Relaxed structures from a DFT study of an O vacancy near the interface of Al2O3 on GaN(0001)

They can include metastable forms and reference structures, such as a clean host or a free molecule. Learned potentials proposed many of the starting structures, and made any amorphous part.

A periodic cell (Al52Ga75H4N75O78, charge -2), relaxed in r2SCAN:
284
Lattice="11.4785 0 0 -0.4415 11.47 0 -0.3313 -0.3754 23.6772" pbc="T T T"
N 0.811 10.142 0.044
N 8.673 2.538 0.123
N 2.481 4.038 0.078
N 0.293 1.744 0.21
N 10.853 4.875 0.173
N 4.819 6.257 0.177
N 6.969 8.536 0.212
N 3.911 9.371 0.197
N 6.531 0.166 0.25
N 1.717 7.084 0.277
N 10.144 7.952 0.326
N 9.142 10.935 0.299
Ga 7.228 3.914 0.647
Ga 5.139 1.474 0.652
Ga 2.136 2.22 0.694
Ga 4.312 4.483 0.726
Ga 2.555 10.641 0.745
Ga 10.411 3.08 0.789
Ga 1.174 5.282 0.807
Ga 6.893 6.558 0.806
Ga 3.55 7.553 0.814
Ga 5.688 9.799 0.842
Ga 10.957 11.371 0.797
Ga 8.28 0.786 0.854
Ga 9.442 6.199 0.898
Ga 0.403 8.41 0.856
Ga 8.694 9.093 0.894
N 5.194 1.453 2.66
N 2.117 2.213 2.675
N 10.505 2.994 2.745
N 7.411 3.738 2.728
N 4.319 4.489 2.707
N 2.561 10.635 2.717
N 10.965 11.391 2.749
N 8.295 0.71 2.788
N 1.245 5.275 2.754
N 6.561 6.777 2.794
N 3.464 7.565 2.763
N 0.395 8.356 2.801
N 8.747 9.106 2.833
N 5.662 9.861 2.787
N 9.675 6.045 2.879
Ga 3.445 0.952 3.334
Ga 5.658 3.226 3.331
Ga 2.566 3.988 3.348
Ga 4.797 6.271 3.341
Ga 6.516 0.195 3.362
Ga 0.356 1.716 3.354
Ga 8.729 2.501 3.383
Ga 10.97 4.764 3.417
Ga 7.881 5.505 3.4
Ga 1.7 7.053 3.396
Ga 10.095 7.835 3.422
Ga 6.978 8.561 3.399
Ga 3.886 9.359 3.37
Ga 0.815 10.137 3.408
Ga 9.186 10.899 3.395
N 6.529 0.188 5.324
N 3.436 0.942 5.305
N 0.36 1.697 5.324
N 5.653 3.226 5.308
N 2.555 3.987 5.322
N 4.772 6.289 5.321
N 3.878 9.359 5.332
N 8.758 2.471 5.354
N 10.968 4.743 5.382
N 7.869 5.517 5.364
N 1.68 7.045 5.356
N 10.084 7.828 5.381
N 6.982 8.594 5.362
N 0.799 10.118 5.359
N 9.196 10.891 5.356
Ga 5.197 1.452 5.945
Ga 4.328 4.503 5.923
Ga 6.543 6.799 5.948
Ga 3.45 7.566 5.948
Ga -0.078 -0.077 5.99
Ga 8.299 0.686 5.963
Ga 2.116 2.207 5.966
Ga 10.523 2.962 5.991
Ga 7.418 3.737 5.957
Ga 1.245 5.262 5.994
Ga 9.635 6.031 5.969
Ga 0.367 8.33 5.993
Ga 8.756 9.102 5.98
Ga 5.649 9.872 5.951
Ga 2.56 10.635 5.97
N 8.301 0.668 7.923
N 5.183 1.449 7.9
N 2.106 2.2 7.937
N 7.422 3.736 7.918
N 4.322 4.511 7.877
N 9.621 6.023 7.931
N 6.549 6.816 7.905
N 3.438 7.574 7.906
N 8.773 9.095 7.939
N 5.641 9.883 7.908
N 2.543 10.629 7.925
N -0.066 -0.095 7.954
N 10.529 2.949 7.958
N 1.231 5.26 7.974
N 0.362 8.314 7.953
Ga 8.745 2.45 8.541
Ga 5.641 3.232 8.501
Ga 2.582 3.976 8.54
Ga 4.779 6.3 8.485
Ga 6.985 8.618 8.513
Ga 3.874 9.364 8.532
Ga 6.52 0.201 8.551
Ga 3.431 0.93 8.575
Ga 0.359 1.667 8.627
Ga 10.916 4.748 8.578
Ga 7.853 5.53 8.551
Ga 1.69 7.056 8.575
Ga 10.077 7.79 8.582
Ga 0.8 10.085 8.61
Ga 9.202 10.882 8.578
N 5.632 3.249 10.432
N 4.786 6.318 10.413
N 6.992 8.668 10.45
N 6.495 0.248 10.502
N 3.404 0.919 10.533
N 8.746 2.45 10.482
N 2.608 3.969 10.505
N 7.819 5.533 10.521
N 10.076 7.753 10.541
N 3.861 9.374 10.475
N 9.223 10.888 10.529
N 0.351 1.63 10.625
N 10.882 4.742 10.56
N 1.705 7.027 10.564
N 0.806 10.017 10.577
Ga 7.396 3.717 11.037
Ga 1.232 5.212 10.996
Ga 10.483 2.924 11.135
Ga 4.382 4.555 11.063
Ga 6.516 6.87 11.064
Ga 3.495 7.588 11.077
Ga 8.778 9.109 11.084
Ga 5.636 9.924 11.061
Ga 8.286 0.668 11.175
Ga 5.151 1.512 11.156
Ga 2.128 2.206 11.191
Ga 0.345 8.234 11.249
Ga 2.543 10.606 11.197
Ga 9.54 6.02 11.269
Ga -0.505 11.267 11.296
H 8.314 0.615 12.71
O 1.117 5.018 12.828
O 6.579 7.388 12.83
O 4.785 1.904 12.937
O 7.308 3.348 12.855
O 4.777 4.771 12.913
O 3.884 7.518 12.88
O 9.07 8.966 12.915
O 5.328 10.012 12.876
O 1.831 2.436 13.029
O 10.4 2.986 13.075
O 9.032 6.138 13.127
O -0.254 10.698 13.092
O 2.547 10.818 13.078
O 0.226 7.842 13.156
Al 5.596 3.283 13.728
Al 8.137 7.676 13.655
Al 0.513 3.583 13.781
Al 5.292 8.4 13.803
Al 8.721 2.885 13.863
Al 4.04 6.076 13.899
Al 0.847 6.37 13.928
Al 4.15 10.916 13.941
Al 10.564 9.188 14.068
Al 1.13 11.113 14.298
Al 2.839 2.363 14.501
O 2.44 6.193 14.741
O 8.659 1.324 14.75
O -0.278 5.213 14.806
O 6.959 8.634 14.839
Al 9.345 5.738 14.902
O 5.542 0.466 15.017
O 4.11 3.553 14.964
O 5.082 6.867 15.049
O 4.243 9.431 14.967
O 8.954 4.026 15.132
O 9.652 7.636 15.08
O 3.061 0.707 15.188
O 0.434 0.769 15.175
O 6.651 2.952 15.195
O 0.704 9.603 15.22
O 9.435 10.249 15.206
O 1.369 3.127 15.343
Al 10.158 0.5 15.359
Al 7.029 1.166 15.598
O 7.518 5.946 15.643
Al 7.954 9.647 15.935
Al 6.498 7.329 16.121
Al 7.439 4.212 16.241
Al 4.505 0.835 16.507
Al 2.426 6.508 16.487
Al 0.629 1.984 16.636
Al -0.135 5.081 16.614
O 7.248 11.093 16.562
Al 4.28 3.938 16.686
Al 4.07 9.168 16.661
O 10.335 1.453 16.821
O 0.733 6.556 16.827
O 2.591 8.226 16.826
O 9.739 5.834 16.885
Al 0.962 9.078 16.884
Al 9.625 7.629 17.008
O 7.965 8.268 17.053
O 6.146 1.441 17.211
O 3.776 2.347 17.262
O 5.869 4.491 17.28
O 5.321 8.059 17.334
O 3.178 5.191 17.371
O 10.742 8.943 17.417
O 0.007 3.573 17.489
O 3.982 10.756 17.459
O 8.517 3.806 17.69
Al 9.551 2.45 18.009
Al 7.134 0.357 18.093
O 1.503 1.393 18.114
O 1.535 9.852 18.455
Al 9.064 5.377 18.577
O 8.487 1.193 18.74
O 9.686 7.223 18.925
Al 3.236 2.31 18.962
Al 5.802 4.623 19.088
Al 5.061 7.687 19.062
Al 10.244 9.33 19.114
Al 1.515 -0.029 19.202
O 2.085 3.695 19.339
O 4.615 6.011 19.34
O 5.894 10.796 19.268
O -0.659 11.047 19.288
Al 0.266 3.514 19.406
O 10.668 4.991 19.383
Al 2.902 5.323 19.39
O 1.649 6.645 19.433
O 3.723 8.815 19.402
O 8.648 10.134 19.352
Al 4.08 10.652 19.378
O 10.546 2.217 19.489
O 7.47 5.215 19.459
O 3.375 0.589 19.574
O 4.749 3.271 19.619
Al 9.834 0.517 19.702
Al 1.919 8.451 19.654
Al -0.232 6.683 19.818
O 6.494 8.088 19.899
Al 7.093 9.676 19.907
O 0.089 8.508 20.047
O 1.553 -0.282 21.116
O 6.691 2.066 21.276
O 0.474 3.7 21.318
O 3.074 5.136 21.293
Al 7.6 5.167 21.254
O 3.944 10.619 21.321
O 9.277 0.648 21.421
O 3.314 2.289 21.487
Al 5.206 2.929 21.538
O 8.894 3.889 21.541
O 5.831 4.748 21.456
O 2.019 8.658 21.468
O 10.824 6.341 21.552
Al 3.127 0.461 21.682
O 4.823 7.639 21.721
O 10.028 9.293 21.733
O 7.223 9.745 21.664
N 8.005 6.789 21.825
Al 0.448 9.602 21.787
Al 8.276 2.16 21.92
Al 2.191 3.674 21.872
Al 10.535 4.584 21.982
Al 4.523 5.888 22.015
Al 6.665 8.007 21.965
Al 3.658 8.992 22.022
Al 9.604 7.503 22.184
Al 8.746 10.48 22.162
H 6.244 -0.254 22.907
H -0.069 1.346 22.866
H 1.364 6.739 22.934
N 3.059 0.52 23.643
N 5.162 2.817 23.574

A periodic cell (Al52Ga75H4N75O78), relaxed in r2SCAN:
284
Lattice="11.4785 0 0 -0.4415 11.47 0 -0.3313 -0.3754 23.6772" pbc="T T T"
N 8.702 2.525 0.122
N 2.506 4.03 0.075
N 10.875 4.824 0.119
N 0.8 10.105 0.054
N 6.536 0.183 0.242
N 0.32 1.715 0.194
N 4.808 6.263 0.191
N 6.961 8.547 0.223
N 3.911 9.372 0.191
N 1.7 7.074 0.259
N 9.147 10.919 0.297
N 10.06 7.849 0.35
Ga 5.17 1.508 0.679
Ga 2.151 2.213 0.7
Ga 2.553 10.641 0.747
Ga 10.454 3.035 0.775
Ga 7.349 3.833 0.75
Ga 4.302 4.483 0.761
Ga 1.188 5.267 0.791
Ga 9.492 6.043 0.841
Ga 6.621 6.728 0.846
Ga 3.508 7.578 0.822
Ga 5.668 9.834 0.849
Ga 10.964 11.354 0.802
Ga 8.288 0.763 0.857
Ga 0.357 8.372 0.856
Ga 8.688 9.104 0.906
N 5.184 1.462 2.67
N 2.108 2.217 2.671
N 10.495 2.989 2.725
N 7.39 3.75 2.727
N 4.298 4.505 2.723
N 1.214 5.278 2.736
N 2.543 10.637 2.713
N 10.953 11.391 2.745
N 8.284 0.714 2.785
N 9.601 6.033 2.793
N 6.527 6.802 2.797
N 3.439 7.573 2.76
N 0.361 8.347 2.79
N 8.723 9.113 2.832
N 5.643 9.875 2.785
Ga 3.429 0.951 3.343
Ga 6.504 0.204 3.378
Ga 0.35 1.713 3.36
Ga 8.727 2.497 3.391
Ga 5.625 3.23 3.353
Ga 2.537 3.991 3.36
Ga 10.936 4.764 3.397
Ga 7.838 5.518 3.416
Ga 4.754 6.284 3.38
Ga 1.673 7.055 3.398
Ga 10.061 7.827 3.405
Ga 6.956 8.594 3.428
Ga 3.866 9.37 3.382
Ga 0.798 10.131 3.409
Ga 9.178 10.905 3.406
N 6.516 0.194 5.326
N 3.421 0.946 5.304
N 0.344 1.704 5.318
N 8.738 2.48 5.342
N 5.638 3.234 5.309
N 2.534 3.993 5.32
N 10.94 4.758 5.349
N 4.754 6.298 5.329
N 1.663 7.049 5.346
N 3.863 9.365 5.332
N 7.846 5.526 5.354
N 10.061 7.819 5.355
N 6.964 8.601 5.368
N 0.782 10.117 5.351
N 9.182 10.894 5.354
Ga 4.308 4.508 5.936
Ga 11.388 -0.074 5.996
Ga 8.286 0.69 5.973
Ga 5.181 1.456 5.956
Ga 2.1 2.209 5.973
Ga 10.508 2.972 5.987
Ga 7.402 3.743 5.97
Ga 1.222 5.269 5.993
Ga 9.613 6.035 5.981
Ga 6.525 6.809 5.967
Ga 3.427 7.576 5.961
Ga 0.345 8.331 5.991
Ga 8.745 9.104 5.986
Ga 5.63 9.882 5.969
Ga 2.542 10.639 5.978
N -0.078 -0.092 7.949
N 8.29 0.673 7.923
N 5.172 1.454 7.9
N 2.094 2.203 7.933
N 10.517 2.957 7.945
N 7.41 3.742 7.916
N 4.311 4.516 7.877
N 9.607 6.026 7.928
N 6.538 6.821 7.908
N 3.424 7.579 7.907
N 0.346 8.317 7.944
N 8.764 9.098 7.934
N 5.629 9.889 7.914
N 2.53 10.632 7.924
N 1.215 5.265 7.963
Ga 8.737 2.455 8.545
Ga 5.629 3.236 8.51
Ga 2.569 3.981 8.54
Ga 4.765 6.305 8.493
Ga 6.975 8.624 8.523
Ga 3.861 9.369 8.542
Ga 6.509 0.208 8.563
Ga 3.419 0.933 8.579
Ga 0.346 1.671 8.626
Ga 10.904 4.753 8.584
Ga 7.84 5.534 8.562
Ga 1.675 7.061 8.578
Ga 10.065 7.795 8.589
Ga 0.787 10.088 8.613
Ga 9.193 10.886 8.585
N 5.626 3.251 10.436
N 4.779 6.323 10.414
N 6.486 0.255 10.51
N 3.396 0.922 10.531
N 8.742 2.455 10.479
N 2.601 3.974 10.498
N 7.812 5.536 10.523
N 10.068 7.757 10.541
N 6.986 8.672 10.454
N 3.853 9.378 10.479
N 9.215 10.891 10.531
N 0.342 1.633 10.616
N 10.877 4.746 10.557
N 1.698 7.031 10.559
N 0.797 10.02 10.575
Ga 7.391 3.72 11.04
Ga 1.228 5.217 10.997
Ga 10.479 2.928 11.136
Ga 4.375 4.559 11.065
Ga 6.508 6.873 11.071
Ga 3.489 7.592 11.085
Ga 8.772 9.114 11.094
Ga 5.63 9.928 11.067
Ga 8.279 0.675 11.18
Ga 5.137 1.517 11.166
Ga 2.119 2.209 11.181
Ga 0.339 8.238 11.25
Ga 2.535 10.609 11.2
Ga 9.536 6.023 11.27
Ga -0.512 11.271 11.301
H 8.317 0.631 12.715
O 1.133 5.021 12.827
O 6.58 7.39 12.835
O 4.756 1.924 12.948
O 7.313 3.344 12.855
O 4.791 4.781 12.906
O 3.886 7.519 12.885
O 9.075 8.967 12.922
O 5.328 10.013 12.88
O 1.828 2.43 13.016
O 10.409 2.99 13.072
O 9.038 6.14 13.125
O -0.251 10.705 13.098
O 2.55 10.818 13.078
O 0.233 7.845 13.152
Al 5.606 3.293 13.725
Al 8.14 7.675 13.657
Al 0.529 3.581 13.777
Al 5.295 8.402 13.806
Al 8.734 2.881 13.86
Al 4.05 6.075 13.902
Al 0.863 6.376 13.923
Al 4.15 10.915 13.946
Al 10.572 9.188 14.071
Al 1.138 11.109 14.3
Al 2.872 2.356 14.463
O 2.45 6.195 14.749
O 8.679 1.325 14.759
O -0.262 5.22 14.806
O 6.97 8.631 14.848
Al 9.364 5.737 14.894
O 5.561 0.462 15.012
O 4.115 3.571 14.951
O 4.249 9.431 14.975
O 8.969 4.027 15.129
O 5.089 6.866 15.06
O 9.669 7.631 15.087
O 3.086 0.708 15.183
O 0.456 0.762 15.197
O 6.661 2.95 15.192
O 0.722 9.596 15.224
O 9.454 10.249 15.219
O 1.393 3.123 15.332
Al 10.178 0.502 15.37
Al 7.046 1.165 15.592
O 7.541 5.951 15.647
Al 7.97 9.645 15.937
Al 6.511 7.327 16.122
Al 7.458 4.213 16.223
Al 4.523 0.837 16.494
Al 2.444 6.515 16.491
Al 0.657 1.994 16.635
Al -0.103 5.088 16.604
O 7.262 11.09 16.568
Al 4.279 3.948 16.665
Al 4.089 9.173 16.666
O 10.358 1.476 16.828
O 0.752 6.567 16.84
O 9.766 5.823 16.901
O 2.615 8.227 16.855
Al 0.981 9.072 16.886
Al 9.642 7.622 17.002
O 7.986 8.271 17.067
O 6.16 1.444 17.21
O 5.874 4.502 17.248
O 3.798 2.354 17.253
O 5.341 8.063 17.347
O 3.19 5.195 17.395
O 10.762 8.933 17.427
O 0.072 3.599 17.506
O 3.992 10.763 17.472
O 8.521 3.8 17.694
Al 9.534 2.431 18.019
Al 7.136 0.35 18.087
O 1.53 1.409 18.138
O 1.553 9.854 18.473
Al 9.085 5.365 18.576
O 8.49 1.171 18.759
Al 3.251 2.305 18.935
O 9.704 7.204 18.944
Al 5.817 4.62 19.029
Al 5.08 7.685 19.065
Al 10.267 9.326 19.11
Al 1.532 -0.026 19.217
O 5.908 10.787 19.273
O -0.638 11.044 19.304
Al 0.293 3.49 19.391
O 2.126 3.68 19.39
Al 2.921 5.324 19.387
O 4.644 6.005 19.371
O 3.743 8.809 19.435
O 8.678 10.122 19.404
Al 4.093 10.652 19.379
O 10.549 2.212 19.49
O 10.662 4.96 19.453
O 7.469 5.213 19.454
O 1.657 6.637 19.453
O 3.394 0.606 19.611
O 4.788 3.28 19.628
Al 9.851 0.508 19.708
Al 1.933 8.446 19.657
Al -0.22 6.676 19.829
O 6.506 8.081 19.93
Al 7.105 9.673 19.912
O 0.098 8.51 20.069
O 1.575 -0.281 21.145
Al 7.608 5.16 21.232
O 6.69 2.026 21.321
O 0.505 3.654 21.324
O 3.092 5.14 21.312
O 3.969 10.619 21.333
O 9.299 0.638 21.436
Al 5.237 2.945 21.524
O 8.883 3.87 21.541
O 5.869 4.738 21.55
O 2.03 8.648 21.477
O 3.413 2.301 21.565
O 10.837 6.337 21.573
Al 3.165 0.464 21.681
O 7.227 9.734 21.679
O 4.836 7.631 21.752
O 10.036 9.252 21.784
Al 0.46 9.586 21.783
Al 8.292 2.136 21.907
Al 2.226 3.662 21.853
Al 10.553 4.556 21.904
N 7.996 6.758 21.869
Al 6.671 7.999 21.94
Al 4.54 5.884 22.003
Al 3.669 8.991 22.009
Al 9.597 7.478 22.184
Al 8.758 10.461 22.153
H 6.24 -0.234 22.898
H -0.035 1.316 22.85
H 1.351 6.737 22.916
N 3.097 0.534 23.658
N 5.281 2.907 23.668

A periodic cell (Al52Ga75H4N75O78, charge +2), relaxed in r2SCAN:
284
Lattice="11.4785 0 0 -0.4415 11.47 0 -0.3313 -0.3754 23.6772" pbc="T T T"
N 2.527 4.019 0.044
N 0.801 10.133 0.03
N 8.723 2.475 0.101
N 10.915 4.801 0.064
N 6.526 0.228 0.225
N 0.312 1.724 0.177
N 4.75 6.271 0.168
N 1.668 7.081 0.237
N 6.938 8.656 0.22
N 3.896 9.386 0.177
N 10.098 7.925 0.347
N 9.158 10.906 0.271
Ga 5.097 1.472 0.685
Ga 2.138 2.215 0.69
Ga 2.538 10.654 0.739
Ga 10.464 3.031 0.773
Ga 7.234 3.399 0.805
Ga 4.286 4.482 0.77
Ga 1.245 5.247 0.763
Ga 3.435 7.612 0.81
Ga 5.621 9.924 0.848
Ga 10.965 11.368 0.792
Ga 8.306 0.698 0.856
Ga 9.912 6.157 0.899
Ga 6.297 7.052 0.908
Ga 0.395 8.442 0.857
Ga 8.688 9.128 0.922
N 5.174 1.465 2.666
N 2.102 2.222 2.659
N 10.491 2.995 2.713
N 7.385 3.748 2.673
N 4.289 4.512 2.719
N 1.209 5.283 2.711
N 3.432 7.581 2.744
N 2.535 10.643 2.703
N 10.947 11.396 2.733
N 8.278 0.715 2.775
N 9.607 6.042 2.752
N 6.517 6.816 2.759
N 0.36 8.356 2.783
N 8.718 9.121 2.833
N 5.631 9.888 2.778
Ga 6.495 0.214 3.396
Ga 3.415 0.953 3.354
Ga 0.352 1.712 3.364
Ga 8.742 2.487 3.403
Ga 5.594 3.231 3.37
Ga 2.524 3.99 3.367
Ga 10.951 4.748 3.413
Ga 7.834 5.524 3.366
Ga 4.721 6.282 3.399
Ga 1.666 7.059 3.404
Ga 10.064 7.861 3.429
Ga 3.853 9.38 3.391
Ga 0.795 10.143 3.42
Ga 9.182 10.916 3.423
Ga 6.955 8.632 3.45
N 6.512 0.199 5.328
N 3.416 0.95 5.302
N 0.338 1.708 5.311
N 8.732 2.485 5.332
N 5.636 3.239 5.3
N 2.529 3.998 5.314
N 10.935 4.763 5.34
N 7.842 5.53 5.295
N 4.752 6.303 5.322
N 1.659 7.051 5.339
N 3.858 9.369 5.329
N 10.056 7.822 5.353
N 6.959 8.605 5.366
N 0.776 10.121 5.35
N 9.177 10.9 5.355
Ga 4.301 4.511 5.945
Ga 11.385 -0.07 6.009
Ga 8.28 0.692 5.989
Ga 5.176 1.457 5.968
Ga 2.095 2.212 5.983
Ga 10.505 2.973 5.995
Ga 7.399 3.752 5.97
Ga 1.22 5.274 6.004
Ga 9.604 6.037 5.982
Ga 6.525 6.809 5.968
Ga 3.421 7.583 5.971
Ga 0.345 8.335 6.004
Ga 8.741 9.111 6.002
Ga 5.621 9.887 5.985
Ga 2.536 10.643 5.989
N 8.286 0.677 7.927
N 5.169 1.457 7.9
N 2.089 2.205 7.932
N 10.512 2.96 7.938
N 7.407 3.748 7.904
N 4.31 4.518 7.873
N 9.6 6.027 7.917
N 6.538 6.821 7.897
N 3.422 7.58 7.904
N 0.343 8.318 7.944
N 8.759 9.1 7.935
N 5.627 9.892 7.918
N 2.526 10.633 7.925
N -0.083 -0.091 7.95
N 1.211 5.267 7.958
Ga 5.627 3.237 8.518
Ga 2.566 3.983 8.544
Ga 4.764 6.308 8.498
Ga 6.972 8.625 8.533
Ga 6.504 0.213 8.578
Ga 3.416 0.933 8.586
Ga 0.34 1.672 8.631
Ga 8.733 2.459 8.552
Ga 10.899 4.755 8.587
Ga 7.837 5.535 8.572
Ga 1.674 7.062 8.587
Ga 10.061 7.795 8.596
Ga 3.858 9.37 8.553
Ga 0.782 10.09 8.624
Ga 9.19 10.889 8.599
N 5.625 3.248 10.439
N 4.779 6.324 10.412
N 6.48 0.26 10.521
N 3.393 0.918 10.532
N 8.741 2.457 10.479
N 2.602 3.975 10.493
N 7.81 5.535 10.524
N 10.064 7.756 10.54
N 6.984 8.67 10.458
N 3.852 9.378 10.482
N 9.212 10.892 10.54
N 0.335 1.632 10.611
N 10.876 4.746 10.552
N 1.699 7.031 10.56
N 0.792 10.02 10.58
Ga 7.39 3.719 11.048
Ga 1.227 5.215 10.998
Ga 10.478 2.929 11.141
Ga 4.376 4.56 11.064
Ga 6.507 6.871 11.08
Ga 3.49 7.593 11.092
Ga 8.771 9.114 11.103
Ga 5.628 9.929 11.073
Ga 8.277 0.678 11.19
Ga 5.124 1.521 11.18
Ga 2.112 2.207 11.167
Ga 2.531 10.604 11.208
Ga 9.536 6.022 11.271
Ga 0.336 8.235 11.252
Ga -0.513 11.271 11.315
H 8.322 0.638 12.724
O 1.133 5.011 12.824
O 6.587 7.384 12.844
O 7.318 3.33 12.86
O 4.818 4.788 12.896
O 3.902 7.519 12.888
O 9.082 8.964 12.93
O 5.333 10.013 12.884
O 4.708 1.956 12.964
O 1.829 2.413 12.996
O 10.419 2.988 13.075
O 9.044 6.132 13.124
O 0.232 7.836 13.146
O -0.245 10.706 13.112
O 2.553 10.801 13.083
Al 5.618 3.304 13.728
Al 8.149 7.669 13.661
Al 0.553 3.562 13.769
Al 5.308 8.405 13.806
Al 8.747 2.876 13.866
Al 4.073 6.07 13.896
Al 0.877 6.373 13.913
Al 4.151 10.907 13.955
Al 10.583 9.187 14.074
Al 1.15 11.084 14.321
Al 2.93 2.333 14.398
O 2.469 6.179 14.732
O 8.694 1.321 14.768
O -0.245 5.234 14.818
O 4.127 3.584 14.941
Al 9.383 5.728 14.882
O 6.977 8.622 14.855
O 5.579 0.465 14.999
O 4.27 9.428 14.981
O 8.977 4.027 15.136
O 5.089 6.855 15.082
O 9.657 7.618 15.093
O 0.484 0.736 15.236
O 3.116 0.691 15.17
O 6.669 2.951 15.198
O 0.725 9.55 15.225
O 9.469 10.249 15.235
O 1.429 3.107 15.308
Al 10.2 0.506 15.38
Al 7.058 1.165 15.587
O 7.566 5.956 15.677
Al 7.977 9.645 15.931
Al 6.518 7.324 16.127
Al 7.465 4.217 16.218
Al 4.536 0.834 16.48
Al 2.5 6.524 16.46
Al 0.687 2.023 16.619
Al -0.055 5.149 16.605
O 7.262 11.083 16.565
Al 4.276 3.945 16.65
Al 4.122 9.178 16.669
O 10.375 1.546 16.808
O 0.785 6.672 16.781
O 9.807 5.826 16.949
O 2.677 8.214 16.872
Al 0.978 8.933 16.863
Al 9.615 7.614 16.989
O 7.982 8.286 17.087
O 6.165 1.441 17.211
O 3.804 2.351 17.242
O 5.868 4.511 17.238
O 3.181 5.191 17.404
O 5.366 8.065 17.372
O 10.754 8.888 17.436
O 0.165 3.673 17.517
O 4.013 10.762 17.48
O 8.51 3.812 17.714
Al 9.492 2.418 18.014
Al 7.123 0.325 18.077
O 1.538 1.429 18.155
O 1.552 9.808 18.457
Al 9.09 5.357 18.6
O 8.481 1.145 18.756
Al 3.229 2.278 18.904
Al 5.821 4.61 19.005
O 9.68 7.176 19.007
Al 5.096 7.669 19.075
Al 10.281 9.322 19.094
Al 1.541 -0.056 19.178
O 5.921 10.747 19.273
O -0.63 11.04 19.267
Al 0.308 3.463 19.366
O 2.148 3.664 19.429
Al 2.91 5.321 19.365
O 4.647 5.99 19.4
O 1.631 6.622 19.443
O 8.698 10.107 19.429
Al 4.104 10.639 19.371
O 10.535 2.211 19.464
O 7.46 5.213 19.489
O 3.761 8.791 19.476
O 3.396 0.587 19.605
O 4.811 3.262 19.617
O 10.639 4.922 19.553
Al 1.935 8.433 19.646
Al 9.863 0.497 19.685
Al -0.232 6.678 19.852
Al 7.122 9.634 19.894
O 6.536 8.025 19.966
O 0.095 8.511 20.081
O 1.572 -0.302 21.122
O 0.506 3.595 21.32
O 3.069 5.146 21.306
Al 7.577 5.11 21.256
O 3.978 10.621 21.338
O 9.315 0.626 21.421
O 6.677 1.988 21.352
Al 5.221 2.915 21.45
O 2.027 8.623 21.477
Al 3.157 0.451 21.645
O 3.428 2.283 21.557
O 8.863 3.837 21.554
O 5.85 4.696 21.596
O 10.817 6.341 21.597
O 7.237 9.704 21.669
Al 2.231 3.64 21.8
Al 10.551 4.535 21.795
O 4.84 7.622 21.776
O 10.02 9.219 21.784
Al 0.458 9.57 21.751
Al 8.297 2.101 21.87
Al 6.655 7.989 21.937
Al 4.526 5.872 21.961
Al 3.665 8.989 21.982
N 7.94 6.662 22.059
Al 8.764 10.446 22.119
Al 9.573 7.467 22.185
H -0.041 1.328 22.833
H 6.22 -0.19 22.88
H 1.322 6.752 22.894
N 3.067 0.531 23.639
N 5.23 2.878 23.671
